Relaxed structures from a DFT study of an adlayer of CH3 on Si-terminated NbSi2(10-12)

They can include metastable forms and reference structures, such as a clean host or a free molecule. Learned potentials proposed many of the starting structures, and made any amorphous part.

A slab (CH3Nb27Si60), relaxed in rev-vdW-DF2 with the first 45 atoms held:
91
Lattice="14.3393 0 0 -4.658 10.7008 0 0 0 25" pbc="T T F"
Si 10.837 1.617 6
Si 6.56 2.243 6.037
Si -0.275 5.184 6
Si 9.787 5.81 6.037
Si 2.952 8.751 6
Si -1.325 9.377 6.037
Si 13.782 0.504 6.487
Si 2.67 4.071 6.487
Si 5.897 7.638 6.487
Nb 8.364 0.541 6.881
Si 4.105 1.081 6.863
Nb 11.592 4.108 6.881
Si 7.332 4.648 6.863
Nb 0.479 7.674 6.881
Si 10.559 8.215 6.863
Nb 0.284 2.986 7.313
Nb 3.511 6.553 7.313
Nb 6.738 10.12 7.313
Nb 1.702 0.082 7.744
Nb 4.929 3.648 7.744
Nb 8.156 7.215 7.744
Si 9.119 3.031 7.763
Si -1.993 6.598 7.763
Si 1.234 10.165 7.763
Si 12.238 1.901 8.138
Si 1.126 5.468 8.138
Si 4.353 9.035 8.138
Si 6.803 2.023 8.588
Si 2.526 2.649 8.626
Si 10.03 5.59 8.588
Si 5.753 6.216 8.626
Si -1.082 9.157 8.588
Si 8.981 9.783 8.626
Si 9.748 0.911 9.076
Si -1.364 4.478 9.076
Si 1.863 8.045 9.076
Nb 4.331 0.947 9.47
Si 0.071 1.487 9.451
Nb 7.558 4.514 9.47
Si 3.298 5.054 9.451
Nb 10.785 8.081 9.47
Si 6.525 8.621 9.451
Nb 10.589 3.393 9.901
Nb -0.523 6.96 9.901
Nb 2.704 10.526 9.901
Nb 12.01 0.491 10.301
Si 5.085 3.428 10.32
Nb 0.893 4.059 10.306
Si 8.311 6.992 10.332
Nb 4.122 7.628 10.309
Si -2.785 10.571 10.315
Si 8.221 2.304 10.709
Si 11.45 5.872 10.71
Si 0.336 9.437 10.711
Si 2.729 2.432 11.248
Si 12.831 3.067 11.17
Si 5.956 5.997 11.24
Si 1.726 6.64 11.179
Si 4.946 10.209 11.184
Si 9.168 9.561 11.287
Si 5.711 1.336 11.709
Si 8.939 4.903 11.703
Si -2.2 8.46 11.763
Nb 0.303 1.397 12.023
Nb 3.539 4.951 12.033
Nb 6.75 8.519 12.031
Si 10.455 1.899 12.215
Si -0.622 5.447 12.179
Si 2.581 9.035 12.211
Nb 3.368 0.206 12.401
Nb 6.585 3.777 12.402
Nb 9.812 7.331 12.425
Si 12.248 0.235 12.928
Nb 7.966 0.89 12.866
Si 1.173 3.79 12.949
Nb 11.196 4.442 12.861
Si 4.382 7.357 12.949
Nb 0.084 8.017 12.866
Si 4.191 2.638 13.208
Si 7.399 6.208 13.211
Si -3.664 9.86 13.207
Si 12.835 2.617 13.571
Si 8.918 3.3 13.598
Si 1.701 6.163 13.576
Si -2.119 6.756 13.577
Si 4.897 9.716 13.579
Si 1.033 10.428 13.589
H 9.515 7.879 14.6
C 10.014 8.883 14.726
H 9.224 9.495 15.191
H -3.505 8.716 15.439

A slab (CH3Nb27Si60), relaxed in rev-vdW-DF2 with the first 45 atoms held:
91
Lattice="14.3393 0 0 -4.658 10.7008 0 0 0 25" pbc="T T F"
Si 10.837 1.617 6
Si 6.56 2.243 6.037
Si -0.275 5.184 6
Si 9.787 5.81 6.037
Si 2.952 8.751 6
Si -1.325 9.377 6.037
Si 13.782 0.504 6.487
Si 2.67 4.071 6.487
Si 5.897 7.638 6.487
Nb 8.364 0.541 6.881
Si 4.105 1.081 6.863
Nb 11.592 4.108 6.881
Si 7.332 4.648 6.863
Nb 0.479 7.674 6.881
Si 10.559 8.215 6.863
Nb 0.284 2.986 7.313
Nb 3.511 6.553 7.313
Nb 6.738 10.12 7.313
Nb 1.702 0.082 7.744
Nb 4.929 3.648 7.744
Nb 8.156 7.215 7.744
Si 9.119 3.031 7.763
Si -1.993 6.598 7.763
Si 1.234 10.165 7.763
Si 12.238 1.901 8.138
Si 1.126 5.468 8.138
Si 4.353 9.035 8.138
Si 6.803 2.023 8.588
Si 2.526 2.649 8.626
Si 10.03 5.59 8.588
Si 5.753 6.216 8.626
Si -1.082 9.157 8.588
Si 8.981 9.783 8.626
Si 9.748 0.911 9.076
Si -1.364 4.478 9.076
Si 1.863 8.045 9.076
Nb 4.331 0.947 9.47
Si 0.071 1.487 9.451
Nb 7.558 4.514 9.47
Si 3.298 5.054 9.451
Nb 10.785 8.081 9.47
Si 6.525 8.621 9.451
Nb 10.589 3.393 9.901
Nb -0.523 6.96 9.901
Nb 2.704 10.526 9.901
Nb 12.004 0.492 10.307
Si 5.081 3.426 10.318
Nb 0.892 4.058 10.311
Si 8.314 6.992 10.319
Nb 4.121 7.63 10.316
Si -2.804 10.555 10.32
Si 8.217 2.311 10.717
Si 11.444 5.872 10.712
Si 0.335 9.423 10.701
Si 2.73 2.432 11.238
Si 12.837 3.063 11.178
Si 1.724 6.633 11.189
Si 4.95 10.2 11.159
Si 5.948 6.005 11.258
Si 9.181 9.564 11.256
Si 5.717 1.331 11.721
Si 8.935 4.896 11.701
Si -2.181 8.459 11.709
Nb 0.313 1.378 12.035
Nb 3.537 4.949 12.034
Nb 6.767 8.515 12.029
Si 10.445 1.897 12.19
Si -0.657 5.453 12.212
Si 2.565 9.039 12.212
Nb 3.343 0.213 12.407
Nb 6.575 3.778 12.397
Nb 9.807 7.337 12.405
Nb 0.072 7.992 12.845
Si 12.263 0.23 12.939
Nb 7.981 0.879 12.877
Nb 11.184 4.437 12.859
Si 1.163 3.766 12.953
Si 4.378 7.352 12.96
Si 4.161 2.661 13.21
Si 7.437 6.204 13.2
Si -3.672 9.773 13.203
Si 4.97 9.731 13.537
Si 12.811 2.596 13.575
Si 8.91 3.318 13.604
Si 1.643 6.109 13.578
Si -2.201 6.853 13.594
Si 0.968 10.354 13.583
H 7.511 1.017 15.005
C 6.565 0.401 15.088
H 5.864 1.08 15.596
H 2.175 10.269 15.753

A slab (CH3Nb27Si60), relaxed in rev-vdW-DF2 with the first 45 atoms held:
91
Lattice="14.3393 0 0 -4.658 10.7008 0 0 0 25" pbc="T T F"
Si 10.837 1.617 6
Si 6.56 2.243 6.037
Si -0.275 5.184 6
Si 9.787 5.81 6.037
Si 2.952 8.751 6
Si -1.325 9.377 6.037
Si 13.782 0.504 6.487
Si 2.67 4.071 6.487
Si 5.897 7.638 6.487
Nb 8.364 0.541 6.881
Si 4.105 1.081 6.863
Nb 11.592 4.108 6.881
Si 7.332 4.648 6.863
Nb 0.479 7.674 6.881
Si 10.559 8.215 6.863
Nb 0.284 2.986 7.313
Nb 3.511 6.553 7.313
Nb 6.738 10.12 7.313
Nb 1.702 0.082 7.744
Nb 4.929 3.648 7.744
Nb 8.156 7.215 7.744
Si 9.119 3.031 7.763
Si -1.993 6.598 7.763
Si 1.234 10.165 7.763
Si 12.238 1.901 8.138
Si 1.126 5.468 8.138
Si 4.353 9.035 8.138
Si 6.803 2.023 8.588
Si 2.526 2.649 8.626
Si 10.03 5.59 8.588
Si 5.753 6.216 8.626
Si -1.082 9.157 8.588
Si 8.981 9.783 8.626
Si 9.748 0.911 9.076
Si -1.364 4.478 9.076
Si 1.863 8.045 9.076
Nb 4.331 0.947 9.47
Si 0.071 1.487 9.451
Nb 7.558 4.514 9.47
Si 3.298 5.054 9.451
Nb 10.785 8.081 9.47
Si 6.525 8.621 9.451
Nb 10.589 3.393 9.901
Nb -0.523 6.96 9.901
Nb 2.704 10.526 9.901
Nb 12.007 0.494 10.309
Si 5.1 3.437 10.315
Nb 0.898 4.059 10.302
Si 8.312 6.994 10.32
Nb 4.121 7.627 10.307
Si -2.8 10.56 10.332
Si 8.221 2.303 10.711
Si 11.448 5.871 10.708
Si 0.338 9.438 10.709
Si 12.831 3.075 11.185
Si 5.956 5.999 11.249
Si 1.72 6.634 11.172
Si 9.183 9.564 11.24
Si 4.954 10.207 11.179
Si 2.713 2.427 11.287
Si 8.938 4.902 11.709
Si -2.174 8.471 11.703
Si 5.686 1.324 11.763
Nb 0.295 1.386 12.031
Nb 3.53 4.964 12.024
Nb 6.767 8.518 12.033
Si 10.466 1.901 12.211
Si -0.658 5.466 12.213
Si 2.606 9.013 12.179
Nb 3.358 0.197 12.427
Nb 6.595 3.773 12.401
Nb 9.812 7.344 12.402
Si 12.268 0.223 12.949
Nb 7.97 0.883 12.866
Si 1.136 3.803 12.927
Nb 11.193 4.457 12.865
Nb 0.083 8.009 12.86
Si 4.401 7.355 12.95
Si 4.221 2.726 13.204
Si 7.418 6.204 13.208
Si -3.714 9.775 13.211
Si 12.779 2.581 13.579
Si 8.918 3.294 13.59
Si 1.722 6.186 13.572
Si -2.194 6.867 13.599
Si 4.928 9.728 13.576
Si 1.111 10.321 13.58
H 3.063 0.737 14.594
C 3.553 1.746 14.718
H 2.757 2.355 15.177
H 4.372 1.587 15.436

A slab (CH3Nb27Si60), relaxed in rev-vdW-DF2 with the first 45 atoms held:
91
Lattice="14.3393 0 0 -4.658 10.7008 0 0 0 25" pbc="T T F"
Si 10.837 1.617 6
Si 6.56 2.243 6.037
Si -0.275 5.184 6
Si 9.787 5.81 6.037
Si 2.952 8.751 6
Si -1.325 9.377 6.037
Si 13.782 0.504 6.487
Si 2.67 4.071 6.487
Si 5.897 7.638 6.487
Nb 8.364 0.541 6.881
Si 4.105 1.081 6.863
Nb 11.592 4.108 6.881
Si 7.332 4.648 6.863
Nb 0.479 7.674 6.881
Si 10.559 8.215 6.863
Nb 0.284 2.986 7.313
Nb 3.511 6.553 7.313
Nb 6.738 10.12 7.313
Nb 1.702 0.082 7.744
Nb 4.929 3.648 7.744
Nb 8.156 7.215 7.744
Si 9.119 3.031 7.763
Si -1.993 6.598 7.763
Si 1.234 10.165 7.763
Si 12.238 1.901 8.138
Si 1.126 5.468 8.138
Si 4.353 9.035 8.138
Si 6.803 2.023 8.588
Si 2.526 2.649 8.626
Si 10.03 5.59 8.588
Si 5.753 6.216 8.626
Si -1.082 9.157 8.588
Si 8.981 9.783 8.626
Si 9.748 0.911 9.076
Si -1.364 4.478 9.076
Si 1.863 8.045 9.076
Nb 4.331 0.947 9.47
Si 0.071 1.487 9.451
Nb 7.558 4.514 9.47
Si 3.298 5.054 9.451
Nb 10.785 8.081 9.47
Si 6.525 8.621 9.451
Nb 10.589 3.393 9.901
Nb -0.523 6.96 9.901
Nb 2.704 10.526 9.901
Nb 12.005 0.492 10.306
Si 5.085 3.425 10.322
Nb 0.896 4.066 10.326
Si 8.307 6.987 10.322
Nb 4.12 7.628 10.308
Si -2.805 10.555 10.32
Si 8.219 2.304 10.712
Si 11.438 5.872 10.711
Si 0.338 9.44 10.707
Si 2.739 2.421 11.226
Si 12.838 3.068 11.189
Si 1.744 6.686 11.185
Si 9.176 9.559 11.25
Si 4.95 10.203 11.178
Si 5.953 5.995 11.254
Si 5.712 1.333 11.696
Si 8.933 4.891 11.713
Si -2.185 8.46 11.711
Nb 0.301 1.364 12.04
Nb 3.532 4.948 12.038
Nb 6.759 8.513 12.034
Si 10.457 1.9 12.209
Si -0.66 5.456 12.218
Si 2.575 9.038 12.209
Nb 3.352 0.206 12.399
Nb 6.58 3.771 12.41
Nb 9.803 7.337 12.407
Si 12.257 0.207 12.943
Nb 7.965 0.885 12.871
Nb 11.192 4.446 12.869
Si 4.396 7.353 12.939
Nb 0.063 8.035 12.876
Si 1.185 3.673 12.956
Si 4.192 2.635 13.204
Si 7.423 6.2 13.211
Si -3.693 9.76 13.209
Si 1.552 5.941 13.473
Si 12.756 2.552 13.579
Si 8.912 3.295 13.606
Si -2.224 6.865 13.593
Si 4.942 9.744 13.572
Si 1.02 10.461 13.592
H 0.642 7.858 15.034
C 1.262 6.914 15.087
H 2.228 7.233 15.503
H 0.721 6.27 15.794

A slab (CH3Nb27Si60), relaxed in rev-vdW-DF2 with the first 45 atoms held:
91
Lattice="14.3393 0 0 -4.658 10.7008 0 0 0 25" pbc="T T F"
Si 10.837 1.617 6
Si 6.56 2.243 6.037
Si -0.275 5.184 6
Si 9.787 5.81 6.037
Si 2.952 8.751 6
Si -1.325 9.377 6.037
Si 13.782 0.504 6.487
Si 2.67 4.071 6.487
Si 5.897 7.638 6.487
Nb 8.364 0.541 6.881
Si 4.105 1.081 6.863
Nb 11.592 4.108 6.881
Si 7.332 4.648 6.863
Nb 0.479 7.674 6.881
Si 10.559 8.215 6.863
Nb 0.284 2.986 7.313
Nb 3.511 6.553 7.313
Nb 6.738 10.12 7.313
Nb 1.702 0.082 7.744
Nb 4.929 3.648 7.744
Nb 8.156 7.215 7.744
Si 9.119 3.031 7.763
Si -1.993 6.598 7.763
Si 1.234 10.165 7.763
Si 12.238 1.901 8.138
Si 1.126 5.468 8.138
Si 4.353 9.035 8.138
Si 6.803 2.023 8.588
Si 2.526 2.649 8.626
Si 10.03 5.59 8.588
Si 5.753 6.216 8.626
Si -1.082 9.157 8.588
Si 8.981 9.783 8.626
Si 9.748 0.911 9.076
Si -1.364 4.478 9.076
Si 1.863 8.045 9.076
Nb 4.331 0.947 9.47
Si 0.071 1.487 9.451
Nb 7.558 4.514 9.47
Si 3.298 5.054 9.451
Nb 10.785 8.081 9.47
Si 6.525 8.621 9.451
Nb 10.589 3.393 9.901
Nb -0.523 6.96 9.901
Nb 2.704 10.526 9.901
Nb 12.005 0.502 10.306
Si 5.085 3.425 10.324
Nb 0.892 4.059 10.306
Si 8.311 6.993 10.323
Nb 4.119 7.63 10.308
Si -2.799 10.559 10.323
Si 8.223 2.3 10.712
Si 11.444 5.886 10.708
Si 0.336 9.438 10.712
Si 12.851 3.075 11.181
Si 1.722 6.633 11.176
Si 4.949 10.205 11.176
Si 2.72 2.433 11.262
Si 5.943 5.998 11.259
Si 9.175 9.568 11.258
Si 5.71 1.326 11.708
Si 8.938 4.898 11.705
Si -2.178 8.459 11.711
Nb 0.307 1.381 12.026
Nb 3.53 4.948 12.042
Nb 6.758 8.518 12.038
Si -0.657 5.465 12.229
Si 2.577 9.038 12.218
Si 10.471 1.884 12.255
Nb 3.357 0.204 12.408
Nb 6.585 3.772 12.41
Nb 9.806 7.345 12.407
Nb 11.206 4.457 12.819
Si 12.287 0.246 12.915
Nb 7.968 0.891 12.87
Si 1.109 3.802 12.942
Si 4.371 7.374 12.942
Nb 0.08 8.024 12.865
Si 4.205 2.64 13.203
Si 7.429 6.21 13.199
Si -3.68 9.77 13.206
Si 8.921 3.305 13.593
Si 1.721 6.195 13.572
Si -2.197 6.856 13.599
Si 4.955 9.764 13.574
Si 1.032 10.432 13.606
Si 12.867 2.571 13.71
C 13.122 2.402 15.591
H -0.453 1.642 15.809
H -0.901 3.369 16.008
H 12.171 2.109 16.063

A slab (C4H12Nb27Si60), relaxed in rev-vdW-DF2 with the first 45 atoms held:
103
Lattice="14.3393 0 0 -4.658 10.7008 0 0 0 25" pbc="T T F"
Si 10.837 1.617 6
Si 6.56 2.243 6.037
Si -0.275 5.184 6
Si 9.787 5.81 6.037
Si 2.952 8.751 6
Si -1.325 9.377 6.037
Si 13.782 0.504 6.487
Si 2.67 4.071 6.487
Si 5.897 7.638 6.487
Nb 8.364 0.541 6.881
Si 4.105 1.081 6.863
Nb 11.592 4.108 6.881
Si 7.332 4.648 6.863
Nb 0.479 7.674 6.881
Si 10.559 8.215 6.863
Nb 0.284 2.986 7.313
Nb 3.511 6.553 7.313
Nb 6.738 10.12 7.313
Nb 1.702 0.082 7.744
Nb 4.929 3.648 7.744
Nb 8.156 7.215 7.744
Si 9.119 3.031 7.763
Si -1.993 6.598 7.763
Si 1.234 10.165 7.763
Si 12.238 1.901 8.138
Si 1.126 5.468 8.138
Si 4.353 9.035 8.138
Si 6.803 2.023 8.588
Si 2.526 2.649 8.626
Si 10.03 5.59 8.588
Si 5.753 6.216 8.626
Si -1.082 9.157 8.588
Si 8.981 9.783 8.626
Si 9.748 0.911 9.076
Si -1.364 4.478 9.076
Si 1.863 8.045 9.076
Nb 4.331 0.947 9.47
Si 0.071 1.487 9.451
Nb 7.558 4.514 9.47
Si 3.298 5.054 9.451
Nb 10.785 8.081 9.47
Si 6.525 8.621 9.451
Nb 10.589 3.393 9.901
Nb -0.523 6.96 9.901
Nb 2.704 10.526 9.901
Nb 12.01 0.491 10.3
Si 5.098 3.433 10.326
Nb 0.895 4.055 10.293
Si 8.323 7.009 10.325
Nb 4.122 7.624 10.294
Si -2.78 10.567 10.322
Si 8.217 2.291 10.696
Si 11.443 5.878 10.713
Si 0.329 9.438 10.707
Si 12.832 3.067 11.145
Si 1.718 6.638 11.164
Si 4.945 10.208 11.177
Si 2.722 2.428 11.276
Si 5.947 5.996 11.261
Si 9.169 9.568 11.282
Si -2.189 8.467 11.745
Si 5.689 1.333 11.751
Si 8.94 4.905 11.761
Nb 0.298 1.392 12.01
Nb 3.517 4.96 12.01
Nb 6.741 8.531 12.01
Si 10.464 1.883 12.181
Si -0.646 5.437 12.152
Si 2.583 9.008 12.172
Nb 3.363 0.2 12.427
Nb 6.585 3.778 12.436
Nb 9.813 7.342 12.423
Nb 7.957 0.851 12.837
Si 12.24 0.224 12.937
Si 1.14 3.799 12.92
Nb 11.223 4.427 12.859
Si 4.351 7.353 12.924
Nb 0.076 7.994 12.854
Si 4.219 2.729 13.207
Si 7.421 6.311 13.203
Si -3.658 9.86 13.203
Si 12.887 2.602 13.53
Si 8.925 3.158 13.555
Si 1.703 6.159 13.567
Si -2.115 6.77 13.573
Si 4.877 9.682 13.577
Si 1.101 10.329 13.57
H 3.088 0.736 14.582
H 6.307 4.286 14.577
H 9.538 7.872 14.574
C 3.547 1.761 14.726
C 6.664 5.357 14.699
C 10.001 8.897 14.722
H 10.788 4.503 14.996
H 5.76 5.893 15.025
C 9.857 3.863 15.087
H 2.726 2.341 15.177
H 9.178 9.479 15.167
H 4.359 1.607 15.452
H 7.383 5.309 15.527
H -3.531 8.741 15.452
H 10.17 3 15.691
H 9.181 4.496 15.677

A slab (C4H12Nb27Si60), relaxed in rev-vdW-DF2 with the first 45 atoms held:
103
Lattice="14.3393 0 0 -4.658 10.7008 0 0 0 25" pbc="T T F"
Si 10.837 1.617 6
Si 6.56 2.243 6.037
Si -0.275 5.184 6
Si 9.787 5.81 6.037
Si 2.952 8.751 6
Si -1.325 9.377 6.037
Si 13.782 0.504 6.487
Si 2.67 4.071 6.487
Si 5.897 7.638 6.487
Nb 8.364 0.541 6.881
Si 4.105 1.081 6.863
Nb 11.592 4.108 6.881
Si 7.332 4.648 6.863
Nb 0.479 7.674 6.881
Si 10.559 8.215 6.863
Nb 0.284 2.986 7.313
Nb 3.511 6.553 7.313
Nb 6.738 10.12 7.313
Nb 1.702 0.082 7.744
Nb 4.929 3.648 7.744
Nb 8.156 7.215 7.744
Si 9.119 3.031 7.763
Si -1.993 6.598 7.763
Si 1.234 10.165 7.763
Si 12.238 1.901 8.138
Si 1.126 5.468 8.138
Si 4.353 9.035 8.138
Si 6.803 2.023 8.588
Si 2.526 2.649 8.626
Si 10.03 5.59 8.588
Si 5.753 6.216 8.626
Si -1.082 9.157 8.588
Si 8.981 9.783 8.626
Si 9.748 0.911 9.076
Si -1.364 4.478 9.076
Si 1.863 8.045 9.076
Nb 4.331 0.947 9.47
Si 0.071 1.487 9.451
Nb 7.558 4.514 9.47
Si 3.298 5.054 9.451
Nb 10.785 8.081 9.47
Si 6.525 8.621 9.451
Nb 10.589 3.393 9.901
Nb -0.523 6.96 9.901
Nb 2.704 10.526 9.901
Nb 12.005 0.494 10.311
Si 5.084 3.424 10.318
Nb 0.892 4.062 10.312
Si 8.323 7.006 10.305
Nb 4.121 7.627 10.301
Si -2.799 10.559 10.306
Si 8.218 2.295 10.704
Si 11.445 5.861 10.703
Si 0.33 9.428 10.703
Si 2.735 2.441 11.226
Si 12.841 3.062 11.155
Si 1.718 6.63 11.161
Si 9.189 9.578 11.236
Si 4.947 10.194 11.154
Si 5.936 6.005 11.268
Si 5.703 1.349 11.727
Si -2.177 8.481 11.727
Si 8.925 4.905 11.768
Nb 0.325 1.378 12.027
Nb 3.533 4.95 12.024
Nb 6.763 8.528 12.018
Si 10.446 1.871 12.162
Si -0.682 5.455 12.181
Si 2.526 9.026 12.186
Nb 3.332 0.228 12.385
Nb 6.567 3.784 12.404
Nb 9.801 7.357 12.384
Nb 7.965 0.844 12.846
Nb 11.203 4.413 12.848
Si 4.328 7.365 12.929
Nb 0.081 7.986 12.852
Si 12.287 0.194 12.959
Si 1.162 3.762 12.958
Si 4.121 2.668 13.229
Si 7.418 6.3 13.195
Si -3.737 9.791 13.222
Si 12.828 2.538 13.526
Si 1.683 6.095 13.534
Si 4.951 9.696 13.534
Si 8.909 3.154 13.55
Si -2.251 6.778 13.565
Si 0.962 10.353 13.574
H 6.231 4.307 14.557
C 6.64 5.354 14.69
H 7.491 1.021 14.956
H 10.767 4.497 14.968
H 5.763 5.928 15.026
H -0.393 8.144 14.968
C 6.53 0.423 15.078
C 9.831 3.861 15.082
C -1.35 7.54 15.078
H 7.364 5.275 15.512
H 5.848 1.136 15.565
H -2.037 8.244 15.569
H 10.154 3.006 15.694
H 9.176 4.512 15.675
H -1.08 6.725 15.764
H 2.14 10.315 15.773

A slab (C4H12Nb27Si60), relaxed in rev-vdW-DF2 with the first 45 atoms held:
103
Lattice="14.3393 0 0 -4.658 10.7008 0 0 0 25" pbc="T T F"
Si 10.837 1.617 6
Si 6.56 2.243 6.037
Si -0.275 5.184 6
Si 9.787 5.81 6.037
Si 2.952 8.751 6
Si -1.325 9.377 6.037
Si 13.782 0.504 6.487
Si 2.67 4.071 6.487
Si 5.897 7.638 6.487
Nb 8.364 0.541 6.881
Si 4.105 1.081 6.863
Nb 11.592 4.108 6.881
Si 7.332 4.648 6.863
Nb 0.479 7.674 6.881
Si 10.559 8.215 6.863
Nb 0.284 2.986 7.313
Nb 3.511 6.553 7.313
Nb 6.738 10.12 7.313
Nb 1.702 0.082 7.744
Nb 4.929 3.648 7.744
Nb 8.156 7.215 7.744
Si 9.119 3.031 7.763
Si -1.993 6.598 7.763
Si 1.234 10.165 7.763
Si 12.238 1.901 8.138
Si 1.126 5.468 8.138
Si 4.353 9.035 8.138
Si 6.803 2.023 8.588
Si 2.526 2.649 8.626
Si 10.03 5.59 8.588
Si 5.753 6.216 8.626
Si -1.082 9.157 8.588
Si 8.981 9.783 8.626
Si 9.748 0.911 9.076
Si -1.364 4.478 9.076
Si 1.863 8.045 9.076
Nb 4.331 0.947 9.47
Si 0.071 1.487 9.451
Nb 7.558 4.514 9.47
Si 3.298 5.054 9.451
Nb 10.785 8.081 9.47
Si 6.525 8.621 9.451
Nb 10.589 3.393 9.901
Nb -0.523 6.96 9.901
Nb 2.704 10.526 9.901
Nb 12.008 0.49 10.299
Si 5.084 3.428 10.321
Nb 0.891 4.059 10.301
Si 8.328 7.009 10.32
Nb 4.124 7.628 10.301
Si -2.785 10.565 10.307
Si 8.219 2.294 10.701
Si 11.441 5.878 10.714
Si 0.331 9.424 10.697
Si 12.837 3.056 11.139
Si 2.741 2.436 11.229
Si 1.723 6.634 11.176
Si 4.941 10.203 11.159
Si 5.938 6.004 11.263
Si 9.167 9.568 11.287
Si 5.708 1.348 11.73
Si 8.936 4.905 11.757
Si -2.199 8.462 11.754
Nb 0.313 1.387 12.018
Nb 3.528 4.949 12.028
Nb 6.745 8.53 12.011
Si -0.65 5.433 12.149
Si 10.445 1.879 12.169
Si 2.54 9.032 12.206
Nb 3.352 0.219 12.392
Nb 6.572 3.787 12.407
Nb 9.811 7.338 12.42
Nb 7.972 0.854 12.85
Nb 0.064 7.986 12.838
Si 12.244 0.237 12.93
Si 1.17 3.776 12.941
Nb 11.215 4.422 12.855
Si 4.321 7.363 12.932
Si 4.129 2.664 13.234
Si 7.415 6.309 13.197
Si -3.656 9.855 13.201
Si 12.911 2.626 13.526
Si 4.94 9.692 13.539
Si 8.912 3.167 13.556
Si 1.641 6.109 13.572
Si -2.119 6.765 13.579
Si 0.972 10.353 13.578
H 6.25 4.315 14.559
H 9.529 7.869 14.575
C 6.633 5.372 14.693
C 10.004 8.889 14.719
H 7.509 1.002 14.976
H 10.764 4.537 14.974
H 5.74 5.93 15.015
C 6.548 0.408 15.086
C 9.835 3.893 15.082
H 9.191 9.482 15.17
H -3.521 8.732 15.441
H 7.346 5.307 15.527
H 5.86 1.11 15.58
H 10.158 3.044 15.701
H 9.168 4.54 15.667
H 2.15 10.286 15.768

A slab (C4H12Nb27Si60), relaxed in rev-vdW-DF2 with the first 45 atoms held:
103
Lattice="14.3393 0 0 -4.658 10.7008 0 0 0 25" pbc="T T F"
Si 10.837 1.617 6
Si 6.56 2.243 6.037
Si -0.275 5.184 6
Si 9.787 5.81 6.037
Si 2.952 8.751 6
Si -1.325 9.377 6.037
Si 13.782 0.504 6.487
Si 2.67 4.071 6.487
Si 5.897 7.638 6.487
Nb 8.364 0.541 6.881
Si 4.105 1.081 6.863
Nb 11.592 4.108 6.881
Si 7.332 4.648 6.863
Nb 0.479 7.674 6.881
Si 10.559 8.215 6.863
Nb 0.284 2.986 7.313
Nb 3.511 6.553 7.313
Nb 6.738 10.12 7.313
Nb 1.702 0.082 7.744
Nb 4.929 3.648 7.744
Nb 8.156 7.215 7.744
Si 9.119 3.031 7.763
Si -1.993 6.598 7.763
Si 1.234 10.165 7.763
Si 12.238 1.901 8.138
Si 1.126 5.468 8.138
Si 4.353 9.035 8.138
Si 6.803 2.023 8.588
Si 2.526 2.649 8.626
Si 10.03 5.59 8.588
Si 5.753 6.216 8.626
Si -1.082 9.157 8.588
Si 8.981 9.783 8.626
Si 9.748 0.911 9.076
Si -1.364 4.478 9.076
Si 1.863 8.045 9.076
Nb 4.331 0.947 9.47
Si 0.071 1.487 9.451
Nb 7.558 4.514 9.47
Si 3.298 5.054 9.451
Nb 10.785 8.081 9.47
Si 6.525 8.621 9.451
Nb 10.589 3.393 9.901
Nb -0.523 6.96 9.901
Nb 2.704 10.526 9.901
Nb 12.008 0.493 10.302
Si 5.091 3.44 10.308
Nb 0.893 4.057 10.293
Si 8.316 6.995 10.318
Nb 4.121 7.629 10.312
Si -2.783 10.565 10.323
Si 8.219 2.293 10.701
Si 11.44 5.878 10.713
Si 0.331 9.426 10.699
Si 12.825 3.063 11.149
Si 5.964 6.009 11.23
Si 1.724 6.631 11.17
Si 4.952 10.204 11.159
Si 2.716 2.428 11.264
Si 9.168 9.57 11.276
Si 8.944 4.917 11.722
Si 5.702 1.337 11.769
Si -2.203 8.466 11.752
Nb 0.293 1.394 12.01
Nb 3.53 4.96 12.019
Nb 6.765 8.515 12.022
Si 10.43 1.897 12.189
Si -0.667 5.438 12.155
Si 2.577 9.01 12.176
Nb 3.355 0.207 12.434
Nb 6.577 3.794 12.384
Nb 9.8 7.345 12.402
Nb 7.983 0.855 12.849
Nb 0.063 7.976 12.833
Si 12.229 0.236 12.932
Si 1.128 3.797 12.917
Nb 11.205 4.431 12.864
Si 4.399 7.324 12.965
Si 4.191 2.735 13.198
Si 7.355 6.228 13.232
Si -3.674 9.861 13.202
Si 12.867 2.602 13.534
Si 4.929 9.664 13.53
Si 8.862 3.225 13.571
Si 1.672 6.13 13.571
Si -2.131 6.776 13.586
Si 1.039 10.284 13.553
H 3.068 0.713 14.581
H 9.496 7.894 14.572
C 3.436 1.78 14.696
C 9.975 8.906 14.724
H 7.558 0.917 14.984
H 2.541 2.327 15.028
H 10.721 4.606 14.982
C 6.622 0.283 15.087
C 9.768 3.997 15.081
H 9.163 9.502 15.171
H 4.163 1.733 15.517
H -3.557 8.739 15.452
H 9.071 4.694 15.568
H 5.958 0.925 15.68
H 2.278 10.121 15.692
H 10.035 3.182 15.769
